Relaxed structures: Pa-3 RuS2(100) on Pnma NaMgF3(101)

2 cells of RuS2(100) on 1 of NaMgF3(101), with [01-1] along [010]; the film is strained by −4.7% and −4.9% in the plane and +1.8% along its normal. The learned potential PET-MAD placed the film on the substrate, for up to three pairs of terminations. DFT then relaxed up to 6 Å on each side of the interface, with the rest of the substrate held and the rest of the film rigid, and the same atoms of each slab alone.

The interface (60 F, 20 Mg, 20 Na, 32 Ru and 64 S atoms), relaxed in r2SCAN+rVV10:
196
Lattice="7.5526 0 0 0 7.5747 0 0 0 56" pbc="T T F"
Na 1.888 5.058 7.521
Na 1.885 0.769 7.61
F 4.102 3.557 7.587
F 7.222 3.554 7.587
F 0.35 6.699 7.569
F 3.42 6.702 7.569
Na 5.66 1.81 7.812
Na 5.667 5.249 7.826
F 5.663 7.38 8.939
F 0.371 1.409 9.125
F 3.401 1.411 9.124
F 1.886 3.784 9.304
Mg 0 3.311 9.505
Mg 3.774 3.314 9.504
Mg 3.806 7.085 9.472
Mg 7.52 7.084 9.473
F 5.663 2.838 9.799
F 4.177 5.206 9.861
F 7.143 5.203 9.857
F 1.887 6.854 9.92
Na 1.89 1.303 11.149
Na 1.889 5.007 11.268
F 0.379 2.99 11.419
F 3.394 2.992 11.419
F 4.15 7.51 11.377
F 7.173 7.507 11.377
Na 5.663 5.51 11.56
Na 5.663 1.622 11.683
F 5.664 3.65 12.819
F 0.381 5.314 12.931
F 3.396 5.314 12.931
F 1.888 0.111 13.059
Mg 0 3.42 13.305
Mg 3.776 3.42 13.305
Mg 0 7.207 13.305
Mg 3.776 7.207 13.305
F 5.664 6.729 13.55
F 4.157 1.526 13.678
F 7.172 1.526 13.678
F 1.888 3.19 13.791
Na 1.888 5.214 14.939
Na 1.888 1.323 15.045
F 4.157 3.854 15.185
F 7.172 3.854 15.185
F 0.381 6.895 15.21
F 3.396 6.895 15.21
Na 5.664 1.851 15.35
Na 5.664 5.536 15.456
F 5.664 7.56 16.604
F 0.381 1.649 16.717
F 3.396 1.649 16.717
F 1.888 4.021 16.845
Mg 0 3.542 17.09
Mg 3.776 3.542 17.09
Mg 0 7.33 17.09
Mg 3.776 7.33 17.09
F 5.664 3.064 17.336
F 4.157 5.435 17.464
F 7.172 5.435 17.464
F 1.888 7.1 17.576
Na 1.888 1.549 18.724
Na 1.888 5.233 18.83
F 4.157 0.19 18.97
F 7.172 0.19 18.97
F 0.381 3.23 18.996
F 3.396 3.23 18.996
Na 5.664 5.761 19.135
Na 5.664 1.871 19.242
F 5.672 3.905 20.374
F 0.385 5.555 20.528
F 1.875 0.375 20.628
F 3.395 5.552 20.571
Mg 3.791 3.64 20.88
Mg 7.549 3.659 20.895
Mg 0.003 7.448 20.9
Mg 3.76 7.465 20.882
F 4.198 1.757 21.224
F 5.656 6.972 21.154
F 7.176 1.764 21.277
F 1.892 3.435 21.38
Na 1.927 5.441 22.573
Na 1.881 1.635 22.709
F 4.229 3.908 22.771
F 7.123 4.066 22.799
F 0.378 7.088 22.834
F 3.285 7.275 22.788
Na 5.698 2.024 22.986
Na 5.671 5.773 23.051
F 5.645 0.218 24.282
F 0.298 1.838 24.325
F 1.866 4.112 24.385
F 3.348 1.838 24.555
Mg 3.779 3.742 24.662
Mg 7.509 3.774 24.692
F 4.151 5.639 24.691
Mg 0.027 7.482 24.717
Mg 3.694 7.498 24.679
F 5.652 3.193 25.184
F 7.005 5.652 25.154
F 1.876 7.054 25.407
S 4.547 0.119 27.129
S 7.511 0.919 27.139
S 0.785 3.88 27.141
S 3.742 4.654 27.139
Ru 1.838 5.784 27.828
Ru 5.627 5.752 27.838
Ru 1.844 1.967 27.881
Ru 5.608 1.999 27.85
S 6.694 3.875 28.446
S 7.502 6.847 28.436
S 2.916 0.08 28.451
S 3.723 3.057 28.476
S 5.648 1.183 29.927
S 1.042 2.009 29.946
S 1.87 4.972 29.917
S 4.821 5.793 29.922
Ru 3.775 0.12 30.619
Ru 7.543 0.128 30.619
Ru 3.766 3.916 30.629
Ru 7.55 3.911 30.62
S 2.718 2.017 31.304
S 5.658 2.854 31.298
S 6.489 5.807 31.292
S 1.882 6.638 31.291
S 4.606 0.134 32.817
S 0.002 0.962 32.814
S 0.83 3.921 32.817
S 3.778 4.75 32.814
Ru 1.888 2.024 33.484
Ru 5.664 2.024 33.484
Ru 1.887 5.811 33.484
Ru 5.664 5.811 33.484
S 2.947 0.127 34.153
S 3.774 3.088 34.152
S 6.723 3.914 34.153
S 7.551 6.875 34.152
S 5.665 1.194 35.675
S 1.059 2.022 35.674
S 1.888 4.982 35.675
S 4.835 5.809 35.674
Ru 0.001 0.133 36.342
Ru 3.78 0.132 36.343
Ru 0.003 3.92 36.343
Ru 3.777 3.92 36.342
S 2.718 2.029 37.01
S 5.669 2.857 37.013
S 6.495 5.816 37.01
S 1.893 6.644 37.013
S 4.606 0.134 38.534
S 0.002 0.962 38.531
S 0.83 3.921 38.534
S 3.778 4.75 38.531
Ru 1.888 2.024 39.201
Ru 5.664 2.024 39.202
Ru 1.887 5.811 39.202
Ru 5.664 5.811 39.201
S 2.947 0.127 39.87
S 3.774 3.088 39.869
S 6.723 3.914 39.87
S 7.551 6.875 39.869
S 5.665 1.194 41.393
S 1.059 2.022 41.391
S 1.888 4.982 41.393
S 4.835 5.809 41.391
Ru 0.001 0.133 42.059
Ru 3.78 0.132 42.06
Ru 0.003 3.92 42.06
Ru 3.777 3.92 42.059
S 2.718 2.029 42.727
S 5.669 2.857 42.73
S 6.495 5.816 42.727
S 1.893 6.644 42.73
S 4.604 0.128 44.249
S 7.551 0.961 44.246
S 0.828 3.916 44.249
S 3.775 4.749 44.246
Ru 1.896 2.016 44.926
Ru 5.655 2.031 44.928
Ru 1.879 5.818 44.928
Ru 5.672 5.803 44.926
S 2.932 0.113 45.61
S 3.759 3.075 45.609
S 6.708 3.901 45.61
S 7.535 6.862 45.609
S 5.62 1.154 47.116
S 1.02 1.977 47.113
S 1.843 4.942 47.116
S 4.797 5.765 47.113
Ru 3.706 0.091 47.666
Ru 7.514 0.058 47.665
Ru 3.738 3.845 47.665
Ru 7.482 3.879 47.666
S 2.638 2 48.458
S 5.643 2.775 48.462
S 6.414 5.788 48.458
S 1.867 6.563 48.462

The strained slab of Pa-3 RuS2(100) alone (32 Ru and 64 S atoms), relaxed in r2SCAN+rVV10:
96
Lattice="7.5526 0 0 0 7.5747 0 0 0 34.56" pbc="T T F"
S 4.497 0.082 6.583
S 7.515 0.84 6.581
S 0.721 3.869 6.583
S 3.739 4.628 6.581
Ru 1.807 1.931 7.376
Ru 5.582 1.932 7.375
Ru 1.806 5.719 7.375
Ru 5.583 5.719 7.376
S 2.889 0.042 7.95
S 3.698 3.019 7.95
S 6.665 3.829 7.95
S 7.474 6.806 7.95
S 5.624 1.142 9.44
S 1.018 1.974 9.442
S 1.848 4.929 9.44
S 4.794 5.761 9.441
Ru 3.751 0.087 10.128
Ru 7.52 0.095 10.128
Ru 3.744 3.883 10.128
Ru 7.528 3.875 10.128
S 2.692 1.984 10.806
S 5.635 2.818 10.807
S 6.469 5.771 10.806
S 1.859 6.606 10.807
S 4.584 0.1 12.326
S 7.532 0.929 12.323
S 0.807 3.888 12.326
S 3.756 4.716 12.323
Ru 1.866 1.99 12.993
Ru 5.641 1.99 12.993
Ru 1.865 5.777 12.993
Ru 5.642 5.778 12.993
S 2.925 0.093 13.662
S 3.752 3.054 13.661
S 6.701 3.88 13.662
S 7.528 6.842 13.661
S 5.642 1.161 15.185
S 1.037 1.988 15.183
S 1.866 4.948 15.185
S 4.813 5.775 15.183
Ru 3.757 0.098 15.852
Ru 7.531 0.099 15.851
Ru 3.755 3.886 15.851
Ru 7.533 3.886 15.852
S 2.696 1.995 16.519
S 5.647 2.823 16.523
S 6.472 5.783 16.519
S 1.87 6.611 16.523
S 4.584 0.1 18.043
S 7.532 0.929 18.04
S 0.807 3.888 18.043
S 3.756 4.716 18.04
Ru 1.866 1.99 18.711
Ru 5.641 1.99 18.711
Ru 1.865 5.777 18.711
Ru 5.642 5.778 18.711
S 2.925 0.093 19.379
S 3.752 3.054 19.378
S 6.701 3.88 19.379
S 7.528 6.842 19.378
S 5.642 1.161 20.902
S 1.037 1.988 20.9
S 1.866 4.948 20.902
S 4.813 5.775 20.9
Ru 3.757 0.098 21.569
Ru 7.531 0.099 21.568
Ru 3.755 3.886 21.568
Ru 7.533 3.886 21.569
S 2.696 1.995 22.236
S 5.647 2.823 22.24
S 6.472 5.783 22.236
S 1.87 6.611 22.24
S 4.582 0.094 23.759
S 7.529 0.927 23.755
S 0.806 3.882 23.759
S 3.752 4.715 23.755
Ru 1.873 1.982 24.436
Ru 5.633 1.997 24.437
Ru 1.857 5.785 24.437
Ru 5.649 5.769 24.436
S 2.91 0.08 25.119
S 3.736 3.041 25.119
S 6.686 3.867 25.119
S 7.513 6.829 25.119
S 5.597 1.12 26.625
S 0.998 1.944 26.622
S 1.821 4.908 26.625
S 4.774 5.731 26.622
Ru 7.492 0.024 27.175
Ru 3.684 0.058 27.175
Ru 3.716 3.812 27.175
Ru 7.46 3.845 27.175
S 2.615 1.966 27.968
S 5.62 2.741 27.972
S 6.391 5.754 27.968
S 1.844 6.529 27.972

The interface (60 F, 20 Mg, 20 Na, 32 Ru and 64 S atoms), relaxed in r2SCAN+rVV10:
196
Lattice="7.5526 0 0 0 7.5747 0 0 0 56" pbc="T T F"
F 5.662 3.258 7.406
F 0.256 5.093 7.607
F 3.512 5.092 7.612
F 1.887 7.318 7.658
Mg 3.846 3.244 7.994
Mg 7.48 3.244 7.992
Mg 0.026 6.947 8.041
Mg 3.748 6.947 8.04
F 1.887 3.022 8.208
F 5.663 6.737 8.159
F 3.969 1.305 8.271
F 7.354 1.306 8.271
Na 1.89 4.965 9.545
Na 1.889 1.169 9.624
Na 5.664 1.565 9.916
F 4.163 3.595 9.866
F 7.162 3.594 9.865
F 0.372 6.638 9.912
F 3.399 6.644 9.913
Na 5.666 5.337 10.087
F 5.664 7.333 11.28
F 0.399 1.403 11.39
F 3.374 1.404 11.393
F 1.888 3.776 11.499
Mg 3.781 3.291 11.782
Mg 7.548 3.29 11.781
Mg 0.005 7.09 11.79
Mg 3.772 7.091 11.791
F 5.665 2.791 12.016
F 7.162 5.187 12.15
F 4.161 5.189 12.151
F 1.888 6.846 12.288
Na 1.888 1.304 13.423
Na 1.888 4.988 13.529
F 0.381 2.985 13.694
F 3.396 2.985 13.694
F 4.157 7.519 13.669
F 7.172 7.519 13.669
Na 5.664 5.516 13.834
Na 5.664 1.626 13.941
F 5.664 3.65 15.088
F 0.381 5.314 15.201
F 3.396 5.314 15.201
F 1.888 0.111 15.329
Mg 0 3.42 15.574
Mg 3.776 3.42 15.574
Mg 0 7.207 15.574
Mg 3.776 7.207 15.574
F 5.664 6.729 15.82
F 4.157 1.526 15.948
F 7.172 1.526 15.948
F 1.888 3.19 16.06
Na 1.888 5.214 17.208
Na 1.888 1.323 17.315
F 4.157 3.854 17.454
F 7.172 3.854 17.454
F 0.381 6.895 17.48
F 3.396 6.895 17.48
Na 5.664 1.851 17.62
Na 5.664 5.536 17.726
F 5.664 7.56 18.874
F 0.381 1.649 18.986
F 3.396 1.649 18.986
F 1.888 4.021 19.114
Mg 0 3.542 19.36
Mg 3.776 3.542 19.36
Mg 0 7.33 19.36
Mg 3.776 7.33 19.36
F 5.664 3.064 19.605
F 4.157 5.435 19.733
F 7.172 5.435 19.733
F 1.888 7.1 19.846
Na 1.897 1.569 21.06
Na 1.899 5.255 21.163
F 4.145 0.034 21.261
F 7.169 0.132 21.271
F 0.305 3.216 21.301
F 3.371 3.36 21.279
Na 5.686 5.742 21.394
Na 5.676 1.825 21.484
F 5.636 3.978 22.843
F 1.859 0.262 22.903
F 0.344 5.502 22.855
F 3.337 5.517 23.122
F 4.15 1.735 23.178
Mg 3.726 3.599 23.233
Mg 7.534 3.587 23.245
Mg 3.744 7.421 23.211
Mg 7.525 7.405 23.218
F 5.638 6.959 23.436
F 7.094 1.718 23.529
F 1.862 3.289 23.615
Na 1.641 5.381 24.807
Na 1.77 1.404 24.861
Na 5.605 5.263 24.852
Na 5.318 1.654 24.97
F 0.384 7.213 25.148
F 3.598 0.087 25.191
F 4.16 3.622 25.188
F 7.378 4.029 25.187
S 1.899 2.532 27.245
S 6.487 1.724 27.269
S 2.693 5.515 27.25
S 5.675 6.32 27.257
Ru 3.765 3.597 27.949
Ru 7.532 3.603 27.949
Ru 3.755 7.385 27.949
Ru 7.543 7.378 27.958
S 1.875 0.889 28.551
S 4.833 1.706 28.553
S 5.65 4.676 28.554
S 1.06 5.491 28.554
S 0.02 2.808 30.037
S 2.972 3.632 30.036
S 3.796 6.596 30.037
S 6.748 7.421 30.042
Ru 1.916 1.75 30.727
Ru 5.694 1.746 30.73
Ru 1.919 5.533 30.729
Ru 5.692 5.537 30.729
S 3.806 0.688 31.404
S 4.638 3.642 31.403
S 0.03 4.475 31.404
S 0.864 7.429 31.405
S 6.53 1.757 32.923
S 1.926 2.585 32.92
S 2.754 5.544 32.923
S 5.702 6.373 32.92
Ru 0.035 3.646 33.591
Ru 3.812 3.647 33.59
Ru 0.036 7.434 33.59
Ru 3.811 7.434 33.591
S 1.922 0.924 34.258
S 4.871 1.749 34.259
S 5.698 4.711 34.258
S 1.095 5.537 34.259
S 0.036 2.817 35.782
S 2.983 3.645 35.78
S 3.812 6.605 35.782
S 6.76 7.432 35.78
Ru 1.925 1.755 36.448
Ru 5.704 1.755 36.449
Ru 1.927 5.542 36.449
Ru 5.701 5.543 36.448
S 3.817 0.693 37.12
S 4.642 3.652 37.116
S 0.041 4.48 37.12
S 0.866 7.439 37.116
S 6.53 1.757 38.64
S 1.926 2.585 38.637
S 2.754 5.544 38.64
S 5.702 6.373 38.637
Ru 0.035 3.646 39.308
Ru 3.812 3.647 39.308
Ru 0.036 7.434 39.308
Ru 3.811 7.434 39.308
S 1.922 0.924 39.975
S 4.871 1.749 39.976
S 5.698 4.711 39.975
S 1.095 5.537 39.976
S 0.036 2.817 41.499
S 2.983 3.645 41.497
S 3.812 6.605 41.499
S 6.76 7.432 41.497
Ru 1.925 1.755 42.165
Ru 5.704 1.755 42.166
Ru 1.927 5.542 42.166
Ru 5.701 5.543 42.165
S 3.817 0.693 42.837
S 4.642 3.652 42.833
S 0.041 4.48 42.837
S 0.866 7.439 42.833
S 6.528 1.751 44.356
S 1.923 2.584 44.353
S 2.752 5.538 44.356
S 5.699 6.371 44.353
Ru 3.82 3.639 45.033
Ru 0.027 3.654 45.034
Ru 0.043 7.426 45.033
Ru 3.803 7.441 45.034
S 1.906 0.911 45.716
S 4.856 1.736 45.717
S 5.683 4.698 45.716
S 1.08 5.524 45.717
S 7.544 2.777 47.223
S 2.944 3.6 47.219
S 3.767 6.564 47.223
S 6.721 7.388 47.219
Ru 1.886 1.681 47.772
Ru 5.63 1.714 47.772
Ru 1.854 5.502 47.772
Ru 5.662 5.468 47.772
S 3.791 0.611 48.569
S 4.561 3.623 48.565
S 0.014 4.398 48.569
S 0.785 7.411 48.565
